Relaxed structures: amorphous Hf0.6Ba0.4O1.6 on 4H-SiC

The learned potential PET-MAD made the insulator by melting and quenching. DFT then relaxed each cell, the stacks only partly.

A periodic stack with two interfaces, and hydrogen caps where the channel is cut (Ba14C120H24Hf21O68Si120), relaxed in r2SCAN:
367
Lattice="9.2284 5.328 0 -9.2284 5.328 0 0 0 46.9886" pbc="T T T"
Si -9.211 5.337 0.036
Si -1.54 7.989 0.475
C -3.083 1.792 0.573
C -0.003 1.783 0.603
C 3.08 1.794 0.611
C -7.689 4.443 0.649
C -1.527 4.443 0.581
C 1.537 4.432 0.588
C -4.613 4.475 0.602
C 4.594 4.46 0.64
C 7.677 4.459 0.632
C 0.025 7.114 0.622
C 3.077 7.119 0.601
C -3.097 7.121 0.652
Si -3.081 1.782 2.475
Si 0.004 1.784 2.488
Si 3.073 1.782 2.496
Si -7.682 4.44 2.517
Si -4.611 4.442 2.488
Si -1.535 4.428 2.474
Si 1.536 4.427 2.486
Si 4.603 4.448 2.509
Si 3.082 7.108 2.495
Si 7.685 4.454 2.561
Si -3.092 7.099 2.561
Si 0.016 7.099 2.557
C -1.538 0.888 3.142
C 1.538 0.888 3.142
C -6.152 3.552 3.142
C -3.076 3.552 3.142
C 0 3.552 3.142
C 3.076 3.552 3.142
C 6.152 3.552 3.142
C -4.614 6.216 3.142
C -1.538 6.216 3.142
C 1.538 6.216 3.142
C 4.614 6.216 3.142
C 0 8.88 3.142
Si -1.538 0.888 5.036
Si 1.538 0.888 5.036
Si -6.152 3.552 5.036
Si -3.076 3.552 5.036
Si 0 3.552 5.036
Si 3.076 3.552 5.036
Si 6.152 3.552 5.036
Si -4.614 6.216 5.036
Si -1.538 6.216 5.036
Si 1.538 6.216 5.036
Si 4.614 6.216 5.036
Si 0 8.88 5.036
C -3.076 1.776 5.666
C 0 1.776 5.666
C 3.076 1.776 5.666
C -7.69 4.44 5.666
C -4.614 4.44 5.666
C -1.538 4.44 5.666
C 1.538 4.44 5.666
C 4.614 4.44 5.666
C 7.69 4.44 5.666
C -3.076 7.104 5.666
C 0 7.104 5.666
C 3.076 7.104 5.666
Si -3.076 1.776 7.554
Si 0 1.776 7.554
Si 3.076 1.776 7.554
Si -7.69 4.44 7.554
Si -4.614 4.44 7.554
Si -1.538 4.44 7.554
Si 1.538 4.44 7.554
Si 4.614 4.44 7.554
Si 7.69 4.44 7.554
Si -3.076 7.104 7.554
Si 0 7.104 7.554
Si 3.076 7.104 7.554
C 0 0 8.178
C -4.614 2.664 8.178
C -1.538 2.664 8.178
C 1.538 2.664 8.178
C 4.614 2.664 8.178
C -6.152 5.328 8.178
C -3.076 5.328 8.178
C 0 5.328 8.178
C 3.076 5.328 8.178
C 6.152 5.328 8.178
C -1.538 7.992 8.178
C 1.538 7.992 8.178
Si 0 0 10.071
Si -4.614 2.664 10.071
Si -1.538 2.664 10.071
Si 1.538 2.664 10.071
Si 4.614 2.664 10.071
Si -6.152 5.328 10.071
Si -3.076 5.328 10.071
Si 0 5.328 10.071
Si 3.076 5.328 10.071
Si 6.152 5.328 10.071
Si -1.538 7.992 10.071
Si 1.538 7.992 10.071
C -3.076 1.776 10.702
C 0 1.776 10.702
C 3.076 1.776 10.702
C -7.69 4.44 10.702
C -4.614 4.44 10.702
C -1.538 4.44 10.702
C 1.538 4.44 10.702
C 4.614 4.44 10.702
C 7.69 4.44 10.702
C -3.076 7.104 10.702
C 0 7.104 10.702
C 3.076 7.104 10.702
H -3.076 1.776 11.772
H 0 1.776 11.772
H 3.076 1.776 11.772
H -7.69 4.44 11.772
H -4.614 4.44 11.772
H -1.538 4.44 11.772
H 1.538 4.44 11.772
H 4.614 4.44 11.772
H 7.69 4.44 11.772
H -3.076 7.104 11.772
H 0 7.104 11.772
H 3.076 7.104 11.772
H -3.076 1.776 15.632
H 0 1.776 15.632
H 3.076 1.776 15.632
H -7.69 4.44 15.632
H -4.614 4.44 15.632
H -1.538 4.44 15.632
H 1.538 4.44 15.632
H 4.614 4.44 15.632
H 7.69 4.44 15.632
H -3.076 7.104 15.632
H 0 7.104 15.632
H 3.076 7.104 15.632
C -3.076 1.776 16.702
C 0 1.776 16.702
C 3.076 1.776 16.702
C -7.69 4.44 16.702
C -4.614 4.44 16.702
C -1.538 4.44 16.702
C 1.538 4.44 16.702
C 4.614 4.44 16.702
C 7.69 4.44 16.702
C -3.076 7.104 16.702
C 0 7.104 16.702
C 3.076 7.104 16.702
Si 0 0 17.333
Si -4.614 2.664 17.333
Si -1.538 2.664 17.333
Si 1.538 2.664 17.333
Si 4.614 2.664 17.333
Si -6.152 5.328 17.333
Si -3.076 5.328 17.333
Si 0 5.328 17.333
Si 3.076 5.328 17.333
Si 6.152 5.328 17.333
Si -1.538 7.992 17.333
Si 1.538 7.992 17.333
C 0 0 19.227
C -4.614 2.664 19.227
C -1.538 2.664 19.227
C 1.538 2.664 19.227
C 4.614 2.664 19.227
C -6.152 5.328 19.227
C -3.076 5.328 19.227
C 0 5.328 19.227
C 3.076 5.328 19.227
C 6.152 5.328 19.227
C -1.538 7.992 19.227
C 1.538 7.992 19.227
Si -3.076 1.776 19.85
Si 0 1.776 19.85
Si 3.076 1.776 19.85
Si -7.69 4.44 19.85
Si -4.614 4.44 19.85
Si -1.538 4.44 19.85
Si 1.538 4.44 19.85
Si 4.614 4.44 19.85
Si 7.69 4.44 19.85
Si -3.076 7.104 19.85
Si 0 7.104 19.85
Si 3.076 7.104 19.85
C -3.076 1.776 21.738
C 0 1.776 21.738
C 3.076 1.776 21.738
C -7.69 4.44 21.738
C -4.614 4.44 21.738
C -1.538 4.44 21.738
C 1.538 4.44 21.738
C 4.614 4.44 21.738
C 7.69 4.44 21.738
C -3.076 7.104 21.738
C 0 7.104 21.738
C 3.076 7.104 21.738
Si -1.538 0.888 22.369
Si 1.538 0.888 22.369
Si -6.152 3.552 22.369
Si -3.076 3.552 22.369
Si 0 3.552 22.369
Si 3.076 3.552 22.369
Si 6.152 3.552 22.369
Si -4.614 6.216 22.369
Si -1.538 6.216 22.369
Si 1.538 6.216 22.369
Si 4.614 6.216 22.369
Si 0 8.88 22.369
C -1.538 0.888 24.262
C 1.538 0.888 24.262
C -6.152 3.552 24.262
C -3.076 3.552 24.262
C 0 3.552 24.262
C 3.076 3.552 24.262
C 6.152 3.552 24.262
C -4.614 6.216 24.262
C -1.538 6.216 24.262
C 1.538 6.216 24.262
C 4.614 6.216 24.262
C 0 8.88 24.262
Si -3.072 1.778 24.899
Si -0.006 1.78 24.9
Si -4.614 4.428 24.889
Si -1.534 4.434 24.929
Si 1.528 4.443 24.923
Si 4.62 4.446 24.852
Si -6.163 7.097 24.858
Si -3.063 7.095 24.851
Si -0.008 7.104 24.933
Si 3.078 7.092 24.911
Si -1.531 9.767 24.915
Si 1.539 9.759 24.891
C 0.002 1.768 26.776
C -4.614 4.419 26.76
C -1.532 4.429 26.838
C 1.534 4.429 26.808
C 4.639 4.426 26.761
C -6.166 7.081 26.815
C -3.066 7.072 26.753
C -0.033 7.103 26.83
C 3.094 7.057 26.8
C 6.152 7.1 26.775
C 1.546 9.746 26.766
C -1.534 9.766 26.809
Si -4.602 7.968 27.003
Si -1.539 2.641 27.433
Si 1.513 2.671 27.445
Si -9.214 5.319 27.395
Si -6.14 5.273 27.391
Si -3.087 5.3 27.413
Si 6.173 5.338 27.422
Si 1.544 7.943 27.376
Si 4.618 7.977 27.417
Si 0.009 5.332 27.536
Si 3.082 5.264 27.471
Si -1.581 8.008 27.526
O -6.125 5.194 29.043
O -9.081 5.362 29.034
O -3.212 5.376 29.029
O 6.063 5.42 29.038
O 1.636 7.955 28.995
O -1.531 2.497 29.084
O 1.476 2.559 29.068
O -4.514 2.74 29.062
O 3.235 5.062 29.052
O 0.056 5.367 29.14
O -1.908 8.03 29.099
Hf 1.557 9.555 30.214
Hf 0.055 1.942 30.341
Hf -4.534 4.679 30.444
Hf 5.914 6.972 30.401
Ba 5.021 3.481 30.566
Ba 2.02 6.074 30.885
Ba -1.512 6.25 30.955
O -1.611 0.929 31.3
O 0.264 8.438 31.292
O -3.252 3.459 31.407
O -8.241 5.809 31.391
O -6.131 3.868 31.45
O -4.433 6.276 31.537
O 4.658 6.14 31.636
O 0.366 3.264 31.801
Hf -0.896 9.84 32.085
O -2.314 8.598 32.508
Ba -6.584 6.098 33.318
O -0.064 5.54 33.59
Ba -4.359 2.708 33.663
Hf 0.399 3.681 33.721
O -0.003 10.144 33.775
O 2.277 3.48 34.147
O -0.928 2.368 34.747
Ba -1.268 7.37 34.883
O -5.958 4.254 35.005
Hf 8.622 5.551 35.498
O 6.939 4.505 35.648
Ba 4.346 4.035 35.776
O 1.358 0.923 35.992
O -3.552 2.156 36.182
O -2.076 5.04 36.286
O 0.307 9.193 36.45
Hf -1.738 3.07 36.556
Hf -6.985 4.418 36.623
O 0.199 3.625 37.167
O -0.919 1.237 37.372
O -3.654 7.14 37.437
O 2.969 8.108 37.692
Hf 1.067 1.948 37.801
O 2.809 3.084 37.774
O 4.712 5.471 38.124
Hf 4.808 7.447 38.08
Ba 7.226 4.242 38.211
Ba 1.531 5.535 38.245
Hf -2.603 5.558 38.194
O -6.506 5.718 38.173
O -2.85 3.502 38.364
O -0.95 6.33 38.807
Hf -5.106 7.322 38.855
O 5.244 3.38 39.843
O 0.59 2.17 39.852
O -3.825 5.875 39.944
O 4.249 7.184 40.064
O 0.043 9.825 40.13
O 2.64 4.558 40.352
Ba -6.618 3.901 40.458
Hf 4.62 5.221 40.48
O 6.7 5.858 40.545
O -6.137 6.895 40.583
Ba -1.305 7.691 40.927
Hf -0.627 0.752 41.025
Hf 1.876 3.007 41.391
Hf -4.614 6.316 41.926
O 0.272 2.248 42.428
O 4.686 4.74 42.535
O -3.054 7.128 42.606
O -4.585 4.494 42.704
O 3.14 2.178 42.92
O -7.333 4.956 42.913
O 8.364 5.391 42.888
O -0.088 6.793 42.888
O 1.877 4.499 43.012
O 2.85 7.486 42.969
Ba 5.977 6.836 43.516
Ba -1.607 4.671 43.61
Hf 1.494 6.32 43.899
Hf 0.892 0.969 43.97
Hf -6.014 3.821 44.023
Hf 3.612 3.84 43.973
Ba -1.695 8.633 44.31
O 1.573 2.524 45.269
O -1.513 2.633 45.252
O -4.709 2.834 45.313
O 6.103 5.201 45.345
O 3.035 5.332 45.313
O 0.132 5.527 45.343
O 1.597 8.008 45.3
O 4.65 2.804 45.356
O -6.366 5.338 45.36
O -2.999 5.563 45.351
O -0.026 10.569 45.407
Si 1.535 2.646 46.907
Si -4.615 2.709 46.945
Si -1.535 2.66 46.865
Si -3.058 5.349 46.921
Si 0.009 5.324 46.948
Si 6.102 5.341 46.946
Si 4.6 2.701 46.977
Si 3.067 5.341 46.977
Si -6.167 5.357 46.983
Si 1.565 8.028 46.956

A periodic stack with two interfaces, and hydrogen caps where the channel is cut (Ba14C120H24Hf21O68Si120), relaxed in r2SCAN:
367
Lattice="9.2284 5.328 0 -9.2284 5.328 0 0 0 47.7672" pbc="T T T"
Si -1.603 2.644 0.015
Si 4.556 2.648 0.043
Si -4.637 2.7 0.08
Si 6.169 5.309 0.156
C 1.566 4.468 0.542
C -0.033 1.795 0.621
C 3.019 1.767 0.575
C -7.701 4.446 0.583
C -1.542 4.438 0.583
C -4.602 4.472 0.639
C -3.091 7.102 0.585
C -0.017 7.111 0.595
C 4.62 4.418 0.673
C 3.074 7.135 0.664
C 6.115 7.098 0.677
C -1.513 9.761 0.656
Si -0.003 1.78 2.507
Si 3.06 1.772 2.494
Si -7.691 4.441 2.487
Si -4.612 4.449 2.518
Si -1.539 4.439 2.497
Si 1.546 4.445 2.476
Si 4.611 4.434 2.539
Si -3.076 7.1 2.501
Si -0.003 7.106 2.494
Si 3.073 7.109 2.524
Si 6.145 7.103 2.546
Si -1.526 9.761 2.531
C -1.538 0.888 3.142
C 1.538 0.888 3.142
C -6.152 3.552 3.142
C -3.076 3.552 3.142
C 0 3.552 3.142
C 3.076 3.552 3.142
C 6.152 3.552 3.142
C -4.614 6.216 3.142
C -1.538 6.216 3.142
C 1.538 6.216 3.142
C 4.614 6.216 3.142
C 0 8.88 3.142
Si -1.538 0.888 5.036
Si 1.538 0.888 5.036
Si -6.152 3.552 5.036
Si -3.076 3.552 5.036
Si 0 3.552 5.036
Si 3.076 3.552 5.036
Si 6.152 3.552 5.036
Si -4.614 6.216 5.036
Si -1.538 6.216 5.036
Si 1.538 6.216 5.036
Si 4.614 6.216 5.036
Si 0 8.88 5.036
C -3.076 1.776 5.666
C 0 1.776 5.666
C 3.076 1.776 5.666
C -7.69 4.44 5.666
C -4.614 4.44 5.666
C -1.538 4.44 5.666
C 1.538 4.44 5.666
C 4.614 4.44 5.666
C 7.69 4.44 5.666
C -3.076 7.104 5.666
C 0 7.104 5.666
C 3.076 7.104 5.666
Si -3.076 1.776 7.554
Si 0 1.776 7.554
Si 3.076 1.776 7.554
Si -7.69 4.44 7.554
Si -4.614 4.44 7.554
Si -1.538 4.44 7.554
Si 1.538 4.44 7.554
Si 4.614 4.44 7.554
Si 7.69 4.44 7.554
Si -3.076 7.104 7.554
Si 0 7.104 7.554
Si 3.076 7.104 7.554
C 0 0 8.178
C -4.614 2.664 8.178
C -1.538 2.664 8.178
C 1.538 2.664 8.178
C 4.614 2.664 8.178
C -6.152 5.328 8.178
C -3.076 5.328 8.178
C 0 5.328 8.178
C 3.076 5.328 8.178
C 6.152 5.328 8.178
C -1.538 7.992 8.178
C 1.538 7.992 8.178
Si 0 0 10.071
Si -4.614 2.664 10.071
Si -1.538 2.664 10.071
Si 1.538 2.664 10.071
Si 4.614 2.664 10.071
Si -6.152 5.328 10.071
Si -3.076 5.328 10.071
Si 0 5.328 10.071
Si 3.076 5.328 10.071
Si 6.152 5.328 10.071
Si -1.538 7.992 10.071
Si 1.538 7.992 10.071
C -3.076 1.776 10.702
C 0 1.776 10.702
C 3.076 1.776 10.702
C -7.69 4.44 10.702
C -4.614 4.44 10.702
C -1.538 4.44 10.702
C 1.538 4.44 10.702
C 4.614 4.44 10.702
C 7.69 4.44 10.702
C -3.076 7.104 10.702
C 0 7.104 10.702
C 3.076 7.104 10.702
H -3.076 1.776 11.772
H 0 1.776 11.772
H 3.076 1.776 11.772
H -7.69 4.44 11.772
H -4.614 4.44 11.772
H -1.538 4.44 11.772
H 1.538 4.44 11.772
H 4.614 4.44 11.772
H 7.69 4.44 11.772
H -3.076 7.104 11.772
H 0 7.104 11.772
H 3.076 7.104 11.772
H -3.076 1.776 15.632
H 0 1.776 15.632
H 3.076 1.776 15.632
H -7.69 4.44 15.632
H -4.614 4.44 15.632
H -1.538 4.44 15.632
H 1.538 4.44 15.632
H 4.614 4.44 15.632
H 7.69 4.44 15.632
H -3.076 7.104 15.632
H 0 7.104 15.632
H 3.076 7.104 15.632
C -3.076 1.776 16.702
C 0 1.776 16.702
C 3.076 1.776 16.702
C -7.69 4.44 16.702
C -4.614 4.44 16.702
C -1.538 4.44 16.702
C 1.538 4.44 16.702
C 4.614 4.44 16.702
C 7.69 4.44 16.702
C -3.076 7.104 16.702
C 0 7.104 16.702
C 3.076 7.104 16.702
Si 0 0 17.333
Si -4.614 2.664 17.333
Si -1.538 2.664 17.333
Si 1.538 2.664 17.333
Si 4.614 2.664 17.333
Si -6.152 5.328 17.333
Si -3.076 5.328 17.333
Si 0 5.328 17.333
Si 3.076 5.328 17.333
Si 6.152 5.328 17.333
Si -1.538 7.992 17.333
Si 1.538 7.992 17.333
C 0 0 19.227
C -4.614 2.664 19.227
C -1.538 2.664 19.227
C 1.538 2.664 19.227
C 4.614 2.664 19.227
C -6.152 5.328 19.227
C -3.076 5.328 19.227
C 0 5.328 19.227
C 3.076 5.328 19.227
C 6.152 5.328 19.227
C -1.538 7.992 19.227
C 1.538 7.992 19.227
Si -3.076 1.776 19.85
Si 0 1.776 19.85
Si 3.076 1.776 19.85
Si -7.69 4.44 19.85
Si -4.614 4.44 19.85
Si -1.538 4.44 19.85
Si 1.538 4.44 19.85
Si 4.614 4.44 19.85
Si 7.69 4.44 19.85
Si -3.076 7.104 19.85
Si 0 7.104 19.85
Si 3.076 7.104 19.85
C -3.076 1.776 21.738
C 0 1.776 21.738
C 3.076 1.776 21.738
C -7.69 4.44 21.738
C -4.614 4.44 21.738
C -1.538 4.44 21.738
C 1.538 4.44 21.738
C 4.614 4.44 21.738
C 7.69 4.44 21.738
C -3.076 7.104 21.738
C 0 7.104 21.738
C 3.076 7.104 21.738
Si -1.538 0.888 22.369
Si 1.538 0.888 22.369
Si -6.152 3.552 22.369
Si -3.076 3.552 22.369
Si 0 3.552 22.369
Si 3.076 3.552 22.369
Si 6.152 3.552 22.369
Si -4.614 6.216 22.369
Si -1.538 6.216 22.369
Si 1.538 6.216 22.369
Si 4.614 6.216 22.369
Si 0 8.88 22.369
C -1.538 0.888 24.262
C 1.538 0.888 24.262
C -6.152 3.552 24.262
C -3.076 3.552 24.262
C 0 3.552 24.262
C 3.076 3.552 24.262
C 6.152 3.552 24.262
C -4.614 6.216 24.262
C -1.538 6.216 24.262
C 1.538 6.216 24.262
C 4.614 6.216 24.262
C 0 8.88 24.262
Si -3.081 1.783 24.895
Si 0.003 1.772 24.933
Si 3.077 1.793 24.885
Si -7.684 4.436 24.884
Si -4.61 4.441 24.876
Si -1.54 4.434 24.9
Si 1.544 4.444 24.929
Si 4.622 4.433 24.888
Si -3.079 7.099 24.889
Si -0.004 7.095 24.869
Si 3.074 7.089 24.886
Si -1.535 9.764 24.889
C -0.021 7.076 26.738
C -3.099 1.798 26.785
C 3.082 1.835 26.772
C -1.545 4.417 26.777
C 4.666 4.418 26.767
C -4.623 4.452 26.763
C -3.086 7.076 26.78
C 3.068 7.062 26.776
C -1.522 9.743 26.78
C 1.572 9.745 26.795
C 0.014 1.751 26.859
C 1.561 4.459 26.857
Si -6.133 5.411 27.297
Si 1.506 7.917 27.338
Si -3.077 5.299 27.416
Si -0.029 5.309 27.418
Si 6.188 5.352 27.368
Si -1.551 7.945 27.362
Si -4.584 7.99 27.421
Si 4.563 8 27.365
Si 0.015 10.6 27.43
Si -1.55 2.653 27.474
Si 1.548 2.693 27.517
Si 3.175 5.295 27.466
O -0.184 5.346 29.043
O 6.265 5.421 28.989
O -6.134 5.596 28.986
O -1.54 7.804 29.011
O 1.415 7.885 29.007
O 4.268 8.136 29.003
O -1.599 2.636 29.077
O 1.617 2.758 29.139
O 3.518 5.231 29.086
O -3.139 5.295 29.06
O -4.534 7.993 29.108
O 0.087 10.34 29.075
Hf -6.467 3.864 29.837
Hf 5.206 4.488 30.362
Hf -0.422 8.735 30.381
Hf -1.68 5.736 30.454
Ba 0.089 1.674 30.686
Ba 1.71 5.09 30.738
Hf -5.01 6.718 30.702
Ba -3.374 2.65 30.921
O 7.203 4.179 31.239
O -5.241 4.599 31.292
O 1.433 9.185 31.321
O -0.33 6.986 31.392
O -3.24 6.556 31.46
O -1.299 4.162 31.593
O 4.947 5.776 31.749
O 4.124 3.183 31.779
O -6.78 6.647 31.974
Hf -6.508 4.739 32.987
O 1.535 4.24 33.211
Hf 2.683 2.712 33.546
Ba 6.247 4.107 33.585
O 3.254 8.302 33.615
O 0.8 10.057 33.572
Ba 0.862 7.304 33.754
Ba -0.919 3.601 34.02
O -5.481 6.006 34.298
O 1.109 2.042 34.779
O 7.619 5.897 34.951
O 3.778 3.258 35.173
Hf 0.328 0.218 35.283
O -0.51 5.711 35.391
O -0.366 8.74 35.792
Ba 4.023 8.185 35.968
O -7.168 4.604 36.098
Hf -4.883 6.791 36.095
O -3.052 7.606 36.17
Hf -1.205 7.096 36.676
Ba 1.264 4.494 36.913
O 1.699 7.062 37.017
O -2.915 2.366 37.079
O -4.042 5.045 37.138
Ba 6.696 5.106 37.259
O 0.029 0.284 37.538
Hf 1.129 8.916 37.547
O -5.751 6.95 37.865
Hf -2.441 3.967 38.09
O -1.24 5.621 38.051
O -0.65 8.261 38.373
O -0.554 3.21 38.704
O -6.637 4.025 38.864
Hf -5.216 5.339 39.008
Hf -0.23 1.352 39.207
O -3.526 4.213 39.685
O 7.305 6.086 39.921
Ba -0.757 6.697 40.396
O 1.112 1.35 40.59
O -3.002 7.446 40.833
O -5.382 5.972 40.857
Ba 5.972 4.61 41.686
Ba -2.413 3.012 41.986
Hf -6.917 6.557 42.192
Hf -4.013 6.723 42.349
O 3.524 2.747 42.514
O -2.991 5.236 43.346
O -0.163 6.491 43.263
O -5.601 5.478 43.353
O 0.844 0.951 43.476
O -2.914 8.037 43.459
O -4.337 2.815 43.675
O -2.004 1.172 43.81
O -0.545 3.681 43.837
O 4.926 5.032 43.97
Ba 2.195 4.585 44.397
Ba 0.489 8.921 44.377
Hf -1.223 5.437 44.48
Hf -4.6 4.514 44.836
Hf -0.283 1.833 44.886
Hf 5.536 6.702 44.943
Hf 5.861 3.571 45.162
O 1.25 2.69 46.048
O -3.042 5.297 46.014
O -0.083 0.153 46.105
O -1.804 2.496 46.143
O 4.496 2.657 46.142
O -5.998 5.188 46.093
O -0.057 5.375 46.09
O 1.592 7.91 46.121
O -1.687 8.094 46.07
O -4.532 2.823 46.198
O 3.498 5.55 46.169
O 6.257 5.253 46.267
Si -0.009 0.025 47.749
Si 1.478 2.682 47.692
Si -6.155 5.305 47.718
Si -3.069 5.328 47.72
Si 0.004 5.345 47.73
Si 3.158 5.396 47.745
Si -1.546 8.005 47.744
Si 1.546 7.981 47.715
